Relaxed structures: P4/nmm Bi2OS2(001) on Fd-3m Ge(100)

1 cell of Bi2OS2(001) on 1 of Ge(100), with [010] along [011]; the film is strained by +1.3% and +1.3% in the plane and −0.8% along its normal. The learned potential PET-MAD placed the film on the substrate, for up to three pairs of terminations. DFT then relaxed up to 6 Å on each side of the interface, with the rest of the substrate held and the rest of the film rigid, and the same atoms of each slab alone.

The strained slab of P4/nmm Bi2OS2(001) alone (8 Bi, 4 O and 8 S atoms), relaxed in r2SCAN+rVV10:
20
Lattice="4.0008 0 0 0 4.0008 0 0 0 38.4" pbc="T T F"
S 2.072 1.987 6.978
Bi 3.941 0.003 7.272
S 3.993 3.998 9.754
Bi 1.993 1.996 11.067
O 3.994 1.996 12.306
O 1.993 3.996 12.304
Bi 3.993 3.996 13.542
S 1.994 1.996 14.879
Bi 1.994 1.995 17.381
S 3.991 3.998 17.709
S 1.992 1.997 20.71
Bi 3.994 3.996 21.039
S 3.994 3.996 23.54
Bi 1.993 1.996 24.876
O 3.994 1.996 26.114
O 1.993 3.996 26.112
Bi 3.993 3.996 27.351
S 1.993 1.996 28.659
Bi 1.982 1.995 31.14
S 0.001 0.009 31.422
